Relaxed structures from a DFT study of one CO2 molecule in amorphous SiOCN with 11% H (modelled as Si40O40N18C10H14)

They can include metastable forms, forms that only their symmetry keeps from distorting, and reference structures, such as a clean host or a free molecule. Many lattices were held, and may come from another functional. Learned potentials proposed many of the starting structures, and made any amorphous part.

A cell of the film with one added CO2 (11 C, 14 H, 18 N, 42 O and 40 Si atoms), relaxed in r2SCAN+rVV10:
125
Lattice="11.8071 -0.0246 -0.1788 -0.0242 11.4162 0.0065 -0.1796 0.0069 11.4107" pbc="T T T"
O 10.583 7.385 -0.148
O 5.907 7.717 -0.063
Si 10.049 10.13 -0.095
Si 5.224 6.205 -0.031
C 0.742 0.8 0.05
C 2.256 3.487 0.051
Si 7.712 4.757 0.341
Si 9.024 7.552 0.298
C 3.336 6.583 0.358
Si 10.783 3.933 0.467
C 4.293 9.606 0.649
H 3.854 10.596 0.557
N 1.551 9.353 0.651
O 4.025 1.291 0.77
N 6.112 5.079 1.045
Si 1.285 2.339 1.105
Si 2.968 8.418 1.131
Si 2.653 5.115 1.33
H 5.161 9.654 1.32
C 9.191 4.316 1.379
N 10.853 10.019 1.421
Si 0.692 10.676 1.375
O 11.761 3.086 1.506
H 9.052 3.368 1.916
N 9.202 7.684 1.989
H 9.298 5.107 2.135
Si 3.869 1.661 2.336
O 2.314 2.223 2.399
Si 5.409 4.252 2.419
O 3.872 4.772 2.386
H 0.332 5.426 2.37
H 8.355 7.777 2.548
Si 10.468 8.738 2.512
O 5.147 2.625 2.568
C 1.373 5.546 2.663
O 2.733 8.093 2.71
O 1.264 11.118 2.84
O 0.041 7.967 2.933
O 6.025 7.509 3.111
Si 1.451 7.277 3.314
O 3.794 0.442 3.398
H 1.565 4.81 3.455
H 8.398 1.76 3.626
N 6.398 4.433 3.78
C 5.513 8.224 3.891
O 9.884 9.265 3.939
H 9.297 3.22 4.033
H 6.738 5.377 3.958
Si 2.328 0.078 4.079
C 8.617 2.462 4.446
H 1.683 2.35 4.587
O 5.022 8.944 4.66
O 10.372 0.26 4.91
O 1.599 7.557 4.918
O 2.503 10.114 4.918
Si 7.065 3.363 4.971
C 1.687 1.436 5.195
Si 10.424 10.087 5.212
H 0.625 1.196 5.329
Si 9.556 1.461 5.682
O 6.029 2.317 5.685
Si 1.586 9.014 5.651
O 0.099 9.627 5.728
H 8.869 7.595 5.763
O 7.527 4.425 6.079
H 0.746 6.335 6.164
N 8.084 7.112 6.192
O 9.475 9.749 6.482
O 10.683 2.256 6.56
O 9.968 5.077 6.62
O 8.499 0.723 6.685
Si 8.418 5.522 6.8
Si 2.337 1.947 6.883
N 0.766 5.679 6.936
O 3.897 1.564 7.013
N 6.821 9.777 6.964
O 2.396 3.569 7.076
O 5.604 7.343 7.142
O 2.071 8.713 7.138
Si 5.448 1.967 7.164
Si 7.052 8.072 7.182
Si 8.318 10.626 7.228
O 3.581 5.908 7.256
Si 2.221 5.092 7.585
Si 11.218 5.173 7.651
O 4.061 10.299 7.768
O 6.066 0.656 7.893
Si 11.512 2.141 7.96
N 1.217 1.33 8.107
O 5.81 3.214 8.132
Si 5.638 10.517 8.06
Si 4.604 6.701 8.258
O 7.996 5.383 8.355
Si 2.876 9.353 8.373
N -0.029 3.765 8.724
O 10.689 6.252 8.772
N 7.588 7.918 8.828
O 8.486 10.515 8.84
O 10.665 1.175 8.957
N 2.101 5.315 9.308
C 3.698 7.996 9.292
N 1.771 10.221 9.405
Si 7.317 6.368 9.454
Si 1.634 0.513 9.632
Si 5.844 3.903 9.589
C 5.526 5.721 9.576
Si 7.624 9.398 9.684
N 5.961 9.92 9.665
O 3.086 1.232 9.832
Si 0.999 4.265 10.121
Si 2.441 6.834 10.078
N 0.887 7.585 10.105
Si 11.315 6.574 10.235
O 11.053 9.803 10.196
O 4.734 3.155 10.49
O 7.225 3.74 10.492
Si 4.87 8.896 10.54
Si 0.774 9.247 10.45
Si 10.639 1.257 10.58
O 10.169 2.779 10.837
Si 3.469 2.327 10.959
N 8.005 6.258 11.018
O 9.48 0.277 11.128
N 8.474 9.154 11.134
N -0.173 5.084 11.166

A cell of the film with one added CO2 (11 C, 14 H, 18 N, 42 O and 40 Si atoms), relaxed in r2SCAN+rVV10:
125
Lattice="11.8071 -0.0246 -0.1788 -0.0242 11.4162 0.0065 -0.1796 0.0069 11.4107" pbc="T T T"
O 10.582 7.37 -0.125
O 5.899 7.716 -0.052
Si 10.056 10.118 -0.106
Si 5.217 6.202 -0.036
C 0.74 0.794 0.054
C 2.26 3.477 0.054
Si 7.717 4.763 0.336
Si 9.017 7.557 0.292
C 3.329 6.576 0.357
Si 10.784 3.933 0.47
N 1.543 9.347 0.647
H 3.839 10.589 0.565
C 4.281 9.599 0.654
O 4.063 1.308 0.789
O 7.429 1.72 1.048
Si 1.282 2.332 1.105
N 6.114 5.082 1.05
Si 2.958 8.411 1.136
Si 2.649 5.108 1.33
H 5.134 9.639 1.342
C 9.207 4.36 1.379
N 10.85 10.019 1.417
Si 0.692 10.667 1.378
C 7.303 0.637 1.466
O 11.758 3.077 1.506
O 7.157 10.978 1.916
H 9.066 3.445 1.966
N 9.164 7.713 1.987
H 9.325 5.192 2.087
Si 3.863 1.663 2.355
O 2.305 2.207 2.402
Si 5.41 4.249 2.425
O 3.874 4.767 2.379
H 0.334 5.376 2.401
H 8.311 7.906 2.509
Si 10.461 8.733 2.504
O 5.131 2.628 2.626
C 1.377 5.523 2.676
O 2.703 8.085 2.708
O 1.271 11.089 2.848
O 0.013 7.922 2.896
Si 1.429 7.261 3.308
O 3.798 0.432 3.401
H 1.599 4.797 3.47
H 8.437 1.797 3.618
N 6.4 4.446 3.782
O 9.911 9.258 3.943
H 6.742 5.388 3.971
Si 2.343 0.042 4.084
H 9.307 3.259 4.063
C 8.629 2.487 4.452
H 1.654 2.297 4.588
O 10.361 0.271 4.891
O 1.547 7.555 4.913
O 2.556 10.069 4.906
Si 7.065 3.371 4.973
C 1.687 1.391 5.207
Si 10.436 10.101 5.206
H 0.632 1.13 5.355
Si 1.59 9.01 5.646
Si 9.558 1.469 5.681
O 6.033 2.318 5.681
H 8.842 7.591 5.715
O 0.127 9.684 5.721
O 7.526 4.427 6.083
H 0.731 6.33 6.167
N 8.084 7.111 6.191
O 9.482 9.759 6.472
O 10.692 2.247 6.564
O 9.967 5.072 6.626
O 8.494 0.728 6.673
Si 8.419 5.526 6.799
Si 2.337 1.941 6.885
N 6.809 9.78 6.945
O 3.9 1.574 7.019
N 0.758 5.688 6.951
O 2.377 3.567 7.054
O 5.582 7.357 7.127
O 2.07 8.706 7.135
Si 5.452 1.971 7.162
Si 7.037 8.072 7.16
Si 8.311 10.627 7.208
O 3.575 5.902 7.253
Si 2.215 5.087 7.582
Si 11.212 5.172 7.663
O 4.056 10.301 7.768
O 6.066 0.658 7.892
Si 11.516 2.139 7.968
N 1.225 1.335 8.122
O 5.816 3.219 8.125
Si 5.634 10.519 8.057
Si 4.596 6.705 8.25
O 7.991 5.388 8.351
Si 2.872 9.35 8.372
N -0.031 3.763 8.731
O 10.677 6.245 8.788
N 7.568 7.92 8.811
O 8.474 10.516 8.821
O 10.666 1.174 8.963
N 2.106 5.306 9.308
C 3.694 7.995 9.292
Si 7.309 6.372 9.447
N 1.767 10.218 9.402
Si 1.638 0.509 9.641
Si 5.846 3.912 9.58
C 5.517 5.726 9.568
Si 7.621 9.395 9.667
N 5.957 9.924 9.667
O 3.094 1.214 9.857
Si 1.004 4.259 10.124
Si 2.439 6.828 10.077
N 0.883 7.577 10.104
Si 11.312 6.567 10.247
O 11.054 9.794 10.185
Si 0.774 9.24 10.446
O 4.741 3.152 10.482
O 7.231 3.769 10.471
Si 4.866 8.897 10.546
Si 10.637 1.255 10.584
O 10.158 2.773 10.848
Si 3.481 2.325 10.967
N 7.996 6.268 11.011
O 9.479 0.266 11.124
N 8.482 9.149 11.108
N -0.164 5.077 11.171

A cell of the film with one added CO2 (11 C, 14 H, 18 N, 42 O and 40 Si atoms), relaxed in r2SCAN+rVV10:
125
Lattice="11.8071 -0.0246 -0.1788 -0.0242 11.4162 0.0065 -0.1796 0.0069 11.4107" pbc="T T T"
O 10.576 7.386 -0.147
O 5.895 7.715 -0.058
Si 10.055 10.124 -0.113
Si 5.216 6.203 -0.032
C 0.744 0.8 0.055
C 2.247 3.486 0.061
Si 9.016 7.566 0.29
C 7.225 1.246 0.374
Si 7.714 4.786 0.374
C 3.328 6.579 0.351
Si 10.777 3.939 0.476
H 3.846 10.596 0.536
N 1.547 9.353 0.642
C 4.288 9.607 0.63
O 4.05 1.317 0.791
Si 1.277 2.339 1.113
N 6.112 5.108 1.078
Si 2.964 8.418 1.127
Si 2.643 5.118 1.33
H 5.145 9.652 1.315
O 7.612 1.581 1.428
C 9.211 4.376 1.4
N 10.851 10.024 1.408
Si 0.695 10.672 1.374
O 11.752 3.084 1.51
H 9.072 3.464 1.993
N 9.181 7.713 1.982
H 9.346 5.21 2.103
Si 3.861 1.673 2.358
O 2.3 2.215 2.41
Si 5.397 4.271 2.447
O 3.861 4.792 2.391
H 0.321 5.413 2.375
H 8.338 7.853 2.534
Si 10.468 8.745 2.5
O 5.118 2.651 2.617
C 1.363 5.538 2.662
O 2.714 8.092 2.7
O 1.275 11.089 2.845
O 0.026 7.948 2.903
Si 1.438 7.271 3.302
O 3.8 0.439 3.401
H 1.564 4.805 3.455
H 8.421 1.815 3.62
N 6.382 4.457 3.81
O 9.902 9.271 3.931
H 6.71 5.399 4.019
Si 2.346 0.042 4.083
H 9.293 3.273 4.08
C 8.618 2.494 4.461
H 1.659 2.296 4.592
O 10.363 0.277 4.887
O 1.564 7.553 4.908
O 2.564 10.068 4.904
Si 7.054 3.367 4.986
C 1.691 1.388 5.209
Si 10.437 10.107 5.196
H 0.636 1.127 5.356
Si 1.592 9.009 5.638
Si 9.554 1.471 5.676
O 6.015 2.321 5.694
O 0.13 9.683 5.693
H 8.89 7.562 5.768
O 7.504 4.413 6.114
H 0.737 6.325 6.16
N 8.101 7.08 6.19
O 9.495 9.754 6.467
O 10.692 2.243 6.563
O 9.969 5.045 6.626
O 8.496 0.718 6.667
Si 8.423 5.498 6.814
Si 2.337 1.936 6.888
N 0.761 5.682 6.943
N 6.825 9.749 6.919
O 3.897 1.569 7.045
O 2.374 3.561 7.053
O 5.603 7.334 7.134
O 2.046 8.701 7.134
Si 5.454 1.95 7.174
Si 7.059 8.048 7.156
Si 8.314 10.616 7.197
O 3.584 5.886 7.255
Si 2.216 5.081 7.58
Si 11.217 5.164 7.657
O 4.051 10.274 7.731
O 6.068 0.613 7.849
Si 11.516 2.137 7.964
Si 5.633 10.479 8.017
N 1.223 1.33 8.12
O 5.836 3.169 8.172
Si 4.605 6.69 8.251
O 8.01 5.359 8.374
Si 2.869 9.34 8.36
N -0.031 3.76 8.731
O 10.682 6.246 8.774
N 7.611 7.901 8.804
O 8.472 10.507 8.811
O 10.666 1.181 8.965
N 2.1 5.302 9.306
C 3.687 7.98 9.28
Si 7.324 6.363 9.449
N 1.778 10.218 9.401
Si 1.645 0.511 9.639
Si 5.848 3.902 9.605
C 5.533 5.719 9.573
N 5.948 9.858 9.609
Si 7.622 9.383 9.653
O 3.095 1.23 9.855
Si 0.996 4.261 10.125
Si 2.434 6.825 10.071
N 0.881 7.58 10.1
Si 11.308 6.571 10.236
O 11.056 9.799 10.179
Si 0.776 9.243 10.441
O 4.712 3.2 10.513
O 7.216 3.751 10.539
Si 4.859 8.881 10.523
Si 10.646 1.263 10.585
O 6.634 0.914 10.751
O 10.144 2.775 10.859
Si 3.466 2.338 10.973
N 7.995 6.272 11.021
O 9.487 0.271 11.112
N 8.469 9.163 11.113
N -0.178 5.082 11.166

A cell of the film with one added CO2 (11 C, 14 H, 18 N, 42 O and 40 Si atoms), relaxed in r2SCAN+rVV10:
125
Lattice="11.8071 -0.0246 -0.1788 -0.0242 11.4162 0.0065 -0.1796 0.0069 11.4107" pbc="T T T"
O 10.619 7.36 -0.138
O 5.948 7.717 -0.053
Si 10.073 10.114 -0.093
Si 5.262 6.207 -0.024
C 0.758 0.785 0.071
C 2.273 3.479 0.061
Si 9.062 7.537 0.315
Si 7.73 4.754 0.385
C 3.399 6.588 0.354
Si 10.786 3.92 0.471
H 3.878 10.599 0.522
C 4.323 9.612 0.631
N 1.57 9.334 0.669
O 4.034 1.287 0.787
Si 1.303 2.331 1.116
N 6.128 5.094 1.089
Si 3.012 8.426 1.139
Si 2.693 5.131 1.296
H 5.178 9.672 1.315
C 9.214 4.312 1.412
N 10.871 10.023 1.425
Si 0.717 10.66 1.398
H 0.619 6.274 1.526
O -0.024 3.116 1.685
H 9.083 3.365 1.952
N 9.252 7.681 2.007
H 9.345 5.101 2.165
C 1.258 5.807 2.287
Si 3.877 1.649 2.355
O 2.319 2.209 2.421
Si 5.397 4.25 2.45
O 3.853 4.757 2.392
Si 10.476 8.78 2.547
O 5.149 2.621 2.59
H 8.413 7.753 2.581
H 0.601 5.054 2.714
O 2.778 8.133 2.721
O 1.3 11.081 2.868
O 0.071 8.104 3.069
Si 1.477 7.335 3.297
O 3.824 0.415 3.401
H 8.388 1.733 3.647
N 6.376 4.432 3.821
O 9.845 9.317 3.948
H 9.293 3.196 4.035
H 6.689 5.377 4.039
Si 2.361 11.409 4.11
C 8.614 2.443 4.457
H 1.989 2.22 4.601
O -0.08 3.939 4.62
C 1.047 4.24 4.681
O 2.18 4.528 4.668
O 10.425 0.268 4.931
O 1.649 7.492 4.921
O 2.598 10.013 4.908
Si 7.068 3.348 4.994
C 1.786 1.356 5.238
Si 10.463 10.091 5.218
H 0.694 1.27 5.261
Si 1.624 8.96 5.644
Si 9.572 1.451 5.69
O 6.034 2.302 5.712
O 0.145 9.605 5.675
H 8.916 7.559 5.788
O 7.542 4.401 6.105
N 8.129 7.074 6.21
H 0.819 6.384 6.275
O 9.538 9.738 6.503
O 10.683 2.233 6.594
O 9.998 5.036 6.632
O 8.511 0.691 6.674
Si 8.452 5.487 6.821
Si 2.37 1.881 6.947
N 0.81 5.639 6.963
N 6.852 9.74 6.95
O 3.935 1.532 7.08
O 5.63 7.314 7.141
Si 5.486 1.94 7.198
O 2.403 3.498 7.19
Si 7.082 8.036 7.178
O 2.071 8.687 7.151
Si 8.35 10.595 7.223
O 3.623 5.849 7.284
Si 2.263 5.045 7.628
Si 11.244 5.141 7.661
O 4.089 10.265 7.761
O 6.111 0.617 7.896
Si 11.525 2.107 7.979
N 1.218 1.271 8.134
Si 5.67 10.481 8.051
O 5.866 3.175 8.174
Si 4.642 6.671 8.267
O 8.041 5.348 8.382
Si 2.9 9.327 8.377
N -0.006 3.735 8.731
O 10.716 6.253 8.751
N 7.618 7.888 8.831
O 8.512 10.484 8.836
O 10.672 1.156 8.98
N 2.129 5.295 9.339
C 3.73 7.971 9.287
N 1.807 10.192 9.427
Si 7.357 6.342 9.469
Si 5.876 3.883 9.621
C 5.567 5.702 9.592
Si 1.65 0.482 9.663
Si 7.655 9.368 9.684
N 5.993 9.892 9.657
O 3.095 1.219 9.852
Si 1.012 4.241 10.128
Si 2.476 6.82 10.088
N 0.915 7.56 10.123
Si 11.332 6.553 10.22
O 11.081 9.782 10.204
O 4.748 3.148 10.511
O 7.239 3.723 10.548
Si 4.902 8.882 10.537
Si 0.8 9.222 10.467
Si 10.647 1.238 10.6
O 10.159 2.75 10.866
N 11.61 5.023 10.946
Si 3.481 2.319 10.972
N 8.034 6.244 11.043
O 9.487 0.254 11.131
N 8.506 9.129 11.136

A cell of the film with one added CO2 (11 C, 14 H, 18 N, 42 O and 40 Si atoms), relaxed in r2SCAN+rVV10:
125
Lattice="11.8071 -0.0246 -0.1788 -0.0242 11.4162 0.0065 -0.1796 0.0069 11.4107" pbc="T T T"
O 10.528 7.349 -0.136
Si 9.992 10.095 -0.09
C 2.19 3.445 0.041
Si 5.174 6.174 -0.035
O 5.86 7.685 -0.05
C 0.683 0.761 0.056
Si 7.677 4.725 0.312
Si 8.966 7.521 0.287
C 3.285 6.55 0.365
Si 10.73 3.894 0.476
H 3.806 10.561 0.58
O 3.951 1.245 0.749
N 1.497 9.328 0.65
C 4.244 9.57 0.671
N 6.089 5.052 1.028
Si 1.23 2.297 1.106
Si 2.909 8.389 1.142
Si 2.602 5.061 1.3
C 9.138 4.286 1.373
H 5.092 9.606 1.366
N 10.796 9.977 1.426
Si 0.636 10.639 1.385
O 11.709 3.045 1.512
H 8.985 3.344 1.917
N 9.116 7.661 1.984
H 9.237 5.085 2.121
Si 3.818 1.605 2.321
O 3.853 4.654 2.281
O 2.267 2.179 2.394
Si 5.394 4.153 2.351
H 0.311 5.343 2.386
O 5.13 2.533 2.535
H 8.264 7.822 2.518
Si 10.406 8.69 2.51
C 1.353 5.488 2.667
O 2.636 8.075 2.709
O -0.047 7.874 2.913
O 1.205 11.072 2.856
Si 1.38 7.228 3.306
O 3.741 0.393 3.389
H 1.563 4.756 3.458
H 8.375 1.713 3.612
N 6.388 4.348 3.711
H 6.768 5.283 3.851
O 9.847 9.214 3.947
H 9.27 3.174 4.027
Si 2.283 0.03 4.088
C 8.59 2.414 4.434
O 4.532 6.612 4.543
H 1.719 2.32 4.588
C 4.052 5.577 4.787
O 10.335 0.215 4.91
Si 7.035 3.306 4.946
O 1.519 7.51 4.914
O 2.482 10.057 4.917
O 3.557 4.536 4.989
C 1.653 1.409 5.199
Si 10.385 10.043 5.217
H 0.577 1.22 5.293
Si 1.546 8.968 5.65
Si 9.515 1.415 5.676
O 5.994 2.279 5.676
H 8.762 7.56 5.688
O 0.065 9.597 5.732
O 7.471 4.403 6.032
H 0.699 6.281 6.177
N 8.019 7.08 6.187
O 9.425 9.711 6.479
O 10.629 2.216 6.563
O 9.907 5.037 6.62
O 8.445 0.683 6.669
Si 8.357 5.491 6.778
Si 2.284 1.9 6.902
N 0.711 5.606 6.934
N 6.754 9.747 6.949
O 3.85 1.52 6.985
O 2.034 8.662 7.137
Si 5.396 1.934 7.151
O 2.346 3.501 7.211
O 5.527 7.328 7.162
Si 6.983 8.042 7.165
Si 8.259 10.587 7.213
O 3.503 5.895 7.309
Si 2.158 5.044 7.625
Si 11.156 5.124 7.654
O 4.002 10.271 7.776
O 6.013 0.628 7.894
Si 11.453 2.094 7.965
N 1.145 1.265 8.102
O 5.739 3.188 8.119
Si 5.581 10.489 8.061
O 7.916 5.348 8.328
Si 4.544 6.688 8.289
Si 2.821 9.318 8.379
N -0.098 3.719 8.735
O 10.635 6.209 8.776
N 7.532 7.889 8.813
O 8.424 10.484 8.826
O 10.599 1.137 8.964
N 2.025 5.293 9.335
C 3.639 7.974 9.317
Si 7.262 6.339 9.435
N 1.711 10.183 9.404
Si 1.572 0.472 9.63
Si 5.783 3.871 9.58
C 5.471 5.692 9.578
Si 7.569 9.365 9.673
N 5.906 9.887 9.666
O 3.022 1.204 9.811
Si 0.928 4.226 10.128
Si 2.378 6.81 10.095
N 0.823 7.555 10.115
Si 11.256 6.537 10.241
O 10.993 9.771 10.198
O 4.676 3.124 10.491
O 7.173 3.704 10.471
Si 0.714 9.216 10.455
Si 10.58 1.219 10.586
Si 4.82 8.872 10.559
O 10.111 2.741 10.846
Si 3.405 2.292 10.944
N 11.572 5.024 10.998
N 7.966 6.223 10.991
O 9.421 0.241 11.138
N 8.419 9.12 11.123

A cell of the film with one added CO2 (11 C, 14 H, 18 N, 42 O and 40 Si atoms), relaxed in r2SCAN+rVV10:
125
Lattice="11.2097 -0.1051 0.1623 -0.1026 11.5566 -0.0833 0.1609 -0.0828 11.475" pbc="T T T"
H 6.247 1.81 0.177
Si 4.414 4.356 0.156
Si 5.142 7.064 0.185
C 6.14 0.729 0.365
Si 0.533 9.828 0.446
O 11.198 1.153 0.51
O 10.266 9.053 0.453
Si 3.443 9.27 0.491
Si 8.216 7.204 0.603
N 1.831 8.717 0.627
C 6.681 6.162 0.741
Si 7.91 0.324 0.95
Si 4.333 0.577 0.958
H 0.291 3.722 1.042
O 4.495 8.202 1.129
O 8.798 1.673 1.311
O 3.821 10.623 1.339
H 1.678 8.165 1.474
Si 10.385 1.676 1.786
N 0.025 3.246 1.901
N 4.836 4.247 1.897
O 0.499 10.411 1.998
O 8.852 7.195 2.063
O 4.054 1.694 2.168
O 7.77 10.932 2.201
Si 6.139 5.348 2.292
N 7.611 4.635 2.845
Si 4.482 3.017 3.108
Si 8.74 5.945 3.082
N 10.48 0.731 3.204
O 10.15 5.239 3.19
O 5.784 6.473 3.449
Si 11.175 4.036 3.482
Si 10.866 10.698 3.485
O 6.857 8.913 3.572
Si 7.891 10.164 3.619
O 5.938 2.787 3.84
O 8.392 2.07 3.947
O 1.138 5.061 3.942
H 0.762 7.959 3.896
N 9.536 9.621 3.88
Si 7.436 3.376 4.007
O 3.262 8.974 4.038
Si 6.668 7.507 4.367
C 3.597 10.05 4.354
Si 9.851 1.627 4.496
H 2.362 3.002 4.527
O 10.753 2.97 4.643
C 8.413 6.866 4.584
C 3.4 3.298 4.736
O 0.565 10.92 4.731
O 3.928 11.119 4.691
C 0.261 7.716 4.842
Si 9.669 8.219 4.94
O 7.412 11.037 4.932
H 3.8 2.435 5.301
Si 0.596 5.924 5.269
N 7.877 4.056 5.51
H 0.749 8.359 5.591
O 5.867 7.818 5.739
Si 8.693 5.555 5.79
N 9.791 0.624 5.875
O 4.103 5.97 6.014
Si 3.176 4.631 6.182
N 10.355 5.255 6.195
Si 8.197 0.201 6.311
O 1.735 5.435 6.32
Si 11.285 -0.107 6.382
O 9.158 8.666 6.439
O 7.4 1.585 6.653
O 0.817 1.295 6.84
Si 4.834 7.186 6.815
Si 7.765 3.148 6.958
O 7.933 6.129 7.071
O 0.05 10.433 7.32
O 4.105 8.444 7.547
O 8.247 10.818 7.541
O 3.328 3.851 7.647
H 3.279 11.339 7.598
Si 10.499 4.488 7.729
H 1.578 7.637 7.831
Si 8.618 9.25 7.845
N 9.188 3.39 7.913
N 6.557 3.886 7.938
O 0.555 3.655 7.978
O 5.499 6.369 8.026
Si 6.878 5.564 8.14
Si 0.608 2.058 8.281
O 7.178 8.732 8.449
N 3.146 10.873 8.489
C 1.636 8.315 8.689
Si 0.288 9.57 8.743
O 10.553 5.719 8.823
Si 3.271 9.19 8.758
O 4.764 2.116 9.01
Si 3.312 2.918 9.014
N 2.066 1.721 9.079
C 9.795 8.703 9.2
Si 6.156 2.887 9.273
O 7.506 1.935 9.439
N 10.415 1.542 9.465
Si 9.014 2.619 9.474
C 7.749 6.188 9.579
Si 9.538 6.731 9.574
H 1.492 7.702 9.592
Si 2.49 0.218 9.845
Si 7.033 7.864 9.807
O 5.508 7.715 10.234
C 0.766 10.759 10.213
O 3.719 9.388 10.35
N 5.998 3.905 10.65
Si 10.678 0.342 10.702
H 6.265 0.215 10.824
C 3.094 3.606 10.764
N 8.808 3.781 10.766
H 2.396 4.453 10.772
Si 7.416 4.883 10.872
Si 9.263 9.427 10.856
O 3.442 0.658 11.143
H 9.661 4.261 11.055
N 9.055 11.122 11.076
O 9.685 6.515 11.215
N 7.859 8.532 11.233
H 2.598 2.769 11.255
O 4.183 5.852 11.462

A cell of the film with one added CO2 (11 C, 14 H, 18 N, 42 O and 40 Si atoms), relaxed in r2SCAN+rVV10:
125
Lattice="11.2097 -0.1051 0.1623 -0.1026 11.5566 -0.0833 0.1609 -0.0828 11.475" pbc="T T T"
H 6.252 1.814 0.185
Si 4.411 4.372 0.16
Si 5.149 7.075 0.183
C 6.138 0.733 0.371
Si 0.54 9.828 0.439
O 11.2 1.145 0.51
O 10.272 9.052 0.452
Si 3.452 9.296 0.453
Si 8.22 7.207 0.606
N 1.844 8.722 0.566
C 6.684 6.168 0.746
Si 7.909 0.32 0.952
Si 4.325 0.593 0.956
H 0.306 3.707 1.054
O 4.518 8.244 1.105
O 8.799 1.669 1.31
H 1.687 8.044 1.314
O 3.794 10.641 1.316
Si 10.386 1.664 1.785
N 0.033 3.226 1.908
N 4.841 4.257 1.899
O 0.512 10.395 1.998
O 8.854 7.197 2.067
O 4.048 1.707 2.172
O 7.773 10.925 2.2
Si 6.147 5.351 2.296
N 7.616 4.634 2.849
O 2.86 6.856 2.937
Si 4.477 3.033 3.109
Si 8.755 5.939 3.079
N 10.471 0.715 3.2
O 10.169 5.238 3.157
Si 11.16 4.014 3.487
O 5.795 6.477 3.461
Si 10.876 10.688 3.483
C 3.278 7.746 3.57
O 6.881 8.896 3.573
Si 7.897 10.158 3.62
O 5.929 2.798 3.844
H 0.659 7.864 3.794
O 8.366 2.047 3.944
N 9.543 9.615 3.882
Si 7.433 3.37 4.009
O 1.119 5.004 3.986
O 3.643 8.65 4.213
Si 6.701 7.502 4.382
Si 9.828 1.606 4.489
H 2.371 3.011 4.557
O 10.707 2.959 4.642
C 8.435 6.851 4.585
C 3.408 3.321 4.748
O 0.562 10.92 4.731
C 0.258 7.694 4.803
Si 9.676 8.213 4.942
O 7.412 11.028 4.934
H 3.829 2.473 5.32
Si 0.587 5.91 5.278
N 7.88 4.044 5.512
H 0.815 8.377 5.463
Si 8.694 5.545 5.795
O 5.94 7.79 5.776
N 9.784 0.615 5.875
O 4.098 6.012 6.002
Si 3.181 4.661 6.189
N 10.352 5.249 6.207
Si 8.194 0.19 6.315
O 1.741 5.467 6.333
Si 11.281 -0.11 6.379
O 9.169 8.658 6.441
O 7.397 1.575 6.661
O 0.811 1.294 6.841
Si 4.86 7.201 6.825
Si 7.765 3.139 6.962
O 7.932 6.121 7.072
O 0.045 10.434 7.32
O 8.249 10.81 7.545
O 4.148 8.465 7.554
H 3.221 11.359 7.573
O 3.334 3.879 7.652
Si 10.495 4.485 7.738
H 1.603 7.67 7.793
Si 8.627 9.243 7.846
N 9.185 3.387 7.921
N 6.558 3.881 7.939
O 0.556 3.657 7.97
O 5.491 6.349 8.032
Si 6.878 5.558 8.144
Si 0.604 2.061 8.279
O 7.187 8.723 8.446
N 3.147 10.899 8.473
C 1.658 8.331 8.664
Si 3.289 9.217 8.737
Si 0.298 9.571 8.739
O 10.557 5.714 8.833
O 4.756 2.13 9.012
Si 3.308 2.938 9.016
N 2.065 1.738 9.076
C 9.805 8.698 9.202
Si 6.152 2.892 9.279
O 7.5 1.937 9.45
N 10.413 1.546 9.468
Si 9.01 2.618 9.483
C 7.754 6.185 9.58
Si 9.543 6.729 9.578
H 1.526 7.698 9.555
Si 2.493 0.234 9.838
Si 7.04 7.861 9.806
O 5.513 7.707 10.225
C 0.769 10.765 10.207
O 3.757 9.424 10.319
Si 10.678 0.34 10.699
N 5.994 3.917 10.651
H 6.259 0.221 10.83
C 3.089 3.628 10.765
N 8.805 3.78 10.775
H 2.394 4.478 10.773
Si 7.417 4.887 10.876
Si 9.268 9.426 10.855
O 3.445 0.686 11.133
H 9.658 4.257 11.067
N 9.055 11.12 11.074
O 9.688 6.514 11.22
N 7.863 8.531 11.231
H 2.59 2.791 11.255
O 4.181 5.871 11.482
